Relaxed structures: In0.3125Ga0.6875As/AlAs0.8125Sb0.1875 on In0.25Ga0.75As(001)

Each layer is strained to the substrate's lattice, and an alloy is one quasirandom cell.

A superlattice of the two layers (Al24As44Ga15In9Sb4), relaxed in r2SCAN:
96
Lattice="8.1459 0 0 0 8.1459 0 0 0 34.7206" pbc="T T T"
In 0.029 4.081 0.747
In 0.036 8.135 0.741
In 4.041 0.083 0.8
Ga 4.04 4.014 0.802
As 6.028 4.133 2.22
As 2.111 4.045 2.341
As 6.128 8.069 2.308
As 2.022 0.019 2.429
Ga 6.089 6.084 3.698
Ga 2.035 2.05 3.808
In 6.119 2.052 3.774
Ga 2.056 6.089 3.753
As 4.098 6.103 5.14
As 8.12 6.088 5.115
As 0.086 2.044 5.281
As 3.994 2.033 5.266
Ga 4.078 4.104 6.578
Ga 8.14 4.112 6.589
Ga 4.077 8.105 6.58
Ga 8.14 8.096 6.59
As 2.04 4.174 7.925
As 2.051 8.037 7.948
As 6.105 4.074 7.988
As 6.091 8.141 8.011
In 2.056 2.047 9.418
Ga 6.088 2.052 9.417
Ga 2.055 6.09 9.401
Ga 6.092 6.092 9.405
As 0.013 6.106 10.736
As 4.06 6.022 10.821
As 8.047 2.03 10.858
As 4.169 2.131 10.946
In 0.007 4.112 12.394
Ga 4.078 4.122 12.384
In 0.008 8.099 12.4
In 4.076 8.107 12.387
As 2.139 4.082 13.916
As 6.015 4.198 13.869
As 6.109 8.024 13.971
As 2.049 8.144 14.014
Ga 2.074 2.06 15.352
In 6.081 2.063 15.351
Ga 2.06 6.091 15.371
Ga 6.09 6.085 15.412
As 0.1 2.058 16.794
As 0.013 6.085 16.779
As 4.063 6.103 16.821
As 3.98 2.041 16.882
Al 0.025 0.012 18.147
Al 0.026 4.059 18.189
Al 4.052 4.085 18.23
Al 4.052 8.133 18.217
As 2.014 0.005 19.6
As 6.133 0.024 19.55
As 6.127 4.049 19.568
As 2.022 4.066 19.62
Al 6.202 6.113 20.912
Al 2.038 2.032 21.022
Al 6.108 2.033 21.004
Al 1.943 6.113 20.962
As 4.077 2.034 22.44
As 8.141 2.035 22.394
Sb 4.086 6.112 22.447
As 8.132 6.11 22.409
Al 8.14 0.008 23.79
Al 8.141 4.065 23.789
Al 4.076 0.098 23.948
Al 4.076 3.975 23.947
As 1.975 0.016 25.253
As 6.169 0.017 25.259
As 1.975 4.058 25.257
As 6.17 4.057 25.263
Al 1.926 6.113 26.643
Al 6.217 6.113 26.644
Al 1.91 2.034 26.66
Al 6.234 2.034 26.661
Sb 4.074 2.036 28.137
Sb 4.072 6.115 28.145
As 8.143 2.028 28.169
As 8.144 6.119 28.169
Al 8.14 0.019 29.594
Al 8.14 4.057 29.555
Al 4.075 0.007 29.76
Al 4.076 4.072 29.751
As 1.977 4.048 31.025
As 6.166 4.056 31.047
As 1.995 0.035 31.064
As 6.147 0.026 31.085
Al 1.932 6.099 32.371
Al 6.208 6.098 32.42
Al 2.026 2.061 32.496
Al 6.117 2.061 32.511
As 0.021 6.107 33.842
As 0.006 2.039 33.867
As 4.064 2.138 33.916
Sb 4.044 6.033 33.896
